Relaxed surfaces of TiPb2O6 (Pbcn)

Miller indices refer to the conventional cell with roughly a = 14.6 Å, b = 5.8 Å, c = 5.2 Å. A slab's termination, or an adsorbate's site, needn't be the most stable one. Unless it was free, the lattice is the bulk crystal's, which may come from another functional.

A (311) slab (96 O, 32 Pb and 16 Ti atoms), relaxed in r2SCAN+rVV10:
144
Lattice="7.7974 0 0 2.7744 18.6727 0 0 0 26.9234" pbc="T T F"
O 7.19 0.688 7.282
O 6.532 16.286 7.667
O 1.003 6.26 7.787
O 4.198 12.271 7.956
O 3.381 15.56 7.998
O 4.474 0.403 8.064
O 3.15 9.636 8.108
O 3.726 3.31 8.193
O 8.146 9.32 8.204
O 5.548 6.248 8.262
O 1.355 2.452 8.521
Ti 3.209 1.418 8.641
Pb 8.113 17.137 8.64
O 1.816 0.051 8.7
Ti 7.775 0.964 8.775
Pb 1.596 4.477 8.795
Pb 7.316 7.451 8.768
O 5.517 8.921 8.835
O 9.101 12.07 8.75
Pb 2.827 13.708 8.763
O 8.664 14.812 8.772
Ti 4.615 10.778 8.858
Pb 5.462 4.221 8.999
Pb 4.899 16.612 9.017
Pb 3.848 7.674 9.103
Ti 1.594 10.181 9.123
Pb 7.234 13.38 9.232
O 3.221 5.654 9.514
O 6.407 2.298 9.558
O 6.262 11.53 9.639
O 9.757 17.912 9.57
O 5.437 14.461 9.738
O 7.498 4.989 9.845
O 2.055 8.361 10.046
O 3.419 10.893 10.226
O 3.633 1.545 10.442
O 6.722 17.09 10.359
O 7.285 7.662 10.89
O 2.976 13.745 10.899
O 8.579 10.173 10.986
O 3.927 16.517 11.021
O 0.495 0.703 11.098
O 5.097 4.192 11.084
O 1.901 3.858 11.24
O 4.52 7.23 11.193
O 7.703 13.278 11.316
Pb 5.576 2.016 11.543
Ti 10.349 17.681 11.577
Pb 3.469 5.367 11.734
Ti 1.263 8.389 11.761
Pb 4.803 14.556 11.826
O 8.965 16.261 11.754
Pb 2.128 1.748 11.939
Pb 7.016 11.303 11.858
Pb 7.847 4.998 11.977
O 1.627 6.506 12
O 5.483 9.756 11.962
O 8.547 18.639 11.978
Ti 7.192 17.234 12.125
Ti 5.901 7.935 12.228
Pb 3.637 11.01 12.308
O 5.192 12.485 12.341
Pb 9.281 14.276 12.374
O 7.261 2.988 12.478
O 6.398 15.548 12.742
O 5.793 18.4 12.664
O 2.61 9.15 12.831
O 6.304 6.056 12.945
O 1.948 12.136 12.933
O 3.995 2.51 12.953
O 7.642 8.543 13.115
O 2.944 17.759 13.44
O 3.355 14.748 13.483
O 3.679 5.291 13.809
O 1.576 1.698 13.991
O 5.017 7.778 13.979
O 7.326 11.324 13.971
O 0.914 4.684 14.093
O 7.698 16.959 14.181
O 8.303 14.106 14.259
O 4.061 10.846 14.446
Pb 4.815 18.23 14.549
O 6.129 1.349 14.582
Pb 7.685 2.824 14.616
Ti 5.42 5.899 14.695
Ti 6.904 15.272 14.798
O 1.897 7.327 14.923
Pb 3.474 8.836 14.947
O 5.549 13.867 14.945
O 5.838 4.078 14.961
Pb 9.193 12.086 14.985
Pb 4.305 2.53 15.066
Pb 9.293 17.95 15.098
Ti 2.26 5.445 15.163
Pb 7.853 8.466 15.189
O 5.13 16.245 15.169
Ti 3.747 14.826 15.346
Pb 5.745 11.817 15.381
O 3.618 0.555 15.607
O 6.801 6.604 15.73
O 1.623 9.976 15.684
O 6.225 9.642 15.84
O 3.029 13.13 15.825
O 2.743 3.66 15.937
O 10.168 15.989 15.903
O 0.548 0.089 16.024
O 4.036 6.172 16.033
O 7.688 12.289 16.481
O 7.374 15.417 16.565
O 7.902 2.94 16.697
O 1.468 5.473 16.877
O 3.823 8.845 17.079
O 8.659 18.045 17.186
O 5.06 2.303 17.285
O 8.1 8.179 17.41
O 4.914 11.536 17.365
O 4.339 14.595 17.353
Pb 4.088 0.454 17.691
Ti 1.93 3.652 17.8
Pb 7.473 6.16 17.82
Pb 5.859 9.612 17.924
Pb 9.197 15.894 17.907
Ti 6.706 3.056 18.066
O 5.805 4.913 18.088
Pb 1.928 9.357 18.128
Ti 3.546 12.87 18.149
Pb 0.697 0.126 18.16
O 2.22 1.764 18.173
Pb 4.005 6.383 18.155
O 9.505 13.783 18.224
O 5.431 17.695 18.151
Ti 8.112 12.416 18.282
Pb 5.982 15.369 18.283
O 2.169 11.381 18.403
O 3.175 4.514 18.72
O 5.773 7.585 18.662
O 7.595 10.524 18.73
O 8.171 4.198 18.816
O 6.848 13.43 18.86
O 2.918 16.946 18.925
O 7.123 1.563 18.968
O 2.521 7.574 19.136
O 7.564 16.22 19.256
O 4.132 13.146 19.641
